Relaxed structures: F-43m CdTe(110) on F-43m CdS(110)

3 cells of CdTe(110) on 4 of CdS(110), with [1-1-2] along [1-10]; the film is strained by +3.7% and +3.7% in the plane and −3.1% along its normal. The learned potential PET-MAD placed the film on the substrate, for up to three pairs of terminations. DFT then relaxed up to 6 Å on each side of the interface, with the rest of the substrate held and the rest of the film rigid, and the same atoms of each slab alone.

The strained slab of F-43m CdTe(110) alone (30 Cd and 30 Te atoms), relaxed in r2SCAN+rVV10:
60
Lattice="8.2902 0 0 0 11.7241 0 0 0 33.6" pbc="T T F"
Te 3.926 1.577 6.608
Te 1.161 5.484 6.607
Te 6.69 9.392 6.608
Cd 1.526 2.807 7.359
Cd 7.053 6.716 7.36
Cd 4.29 10.625 7.361
Cd 5.247 2.527 8.907
Cd 2.483 6.435 8.906
Cd 8.01 10.344 8.906
Te 7.943 1.503 8.983
Te 5.179 5.411 8.983
Te 2.415 9.319 8.983
Te 3.815 1.529 11.203
Cd 1.116 2.549 11.205
Te 1.051 5.437 11.203
Cd 6.643 6.457 11.205
Te 6.578 9.345 11.203
Cd 3.879 10.365 11.205
Te 7.96 1.529 13.44
Cd 5.261 2.549 13.441
Te 5.197 5.437 13.44
Cd 2.498 6.457 13.441
Te 2.433 9.345 13.44
Cd 8.024 10.365 13.441
Te 3.815 1.529 15.677
Cd 1.116 2.549 15.678
Te 1.051 5.437 15.677
Cd 6.643 6.457 15.678
Te 6.578 9.345 15.677
Cd 3.879 10.365 15.678
Te 7.96 1.529 17.913
Cd 5.261 2.549 17.915
Te 5.197 5.437 17.913
Cd 2.498 6.457 17.915
Te 2.433 9.345 17.913
Cd 8.024 10.365 17.915
Te 3.815 1.529 20.15
Cd 1.116 2.549 20.152
Te 1.051 5.437 20.15
Cd 6.643 6.457 20.152
Te 6.578 9.345 20.15
Cd 3.879 10.365 20.152
Te 7.96 1.529 22.387
Cd 5.261 2.549 22.388
Te 5.197 5.437 22.387
Cd 2.498 6.457 22.388
Te 2.433 9.345 22.387
Cd 8.024 10.365 22.388
Te 3.79 1.511 24.614
Te 1.027 5.419 24.614
Te 6.554 9.327 24.614
Cd 1.096 2.533 24.689
Cd 6.623 6.441 24.689
Cd 3.859 10.349 24.689
Cd 5.66 2.833 26.234
Cd 2.896 6.742 26.234
Cd 0.133 10.649 26.234
Te 8.06 1.601 26.993
Te 5.297 5.509 26.993
Te 2.533 9.417 26.993
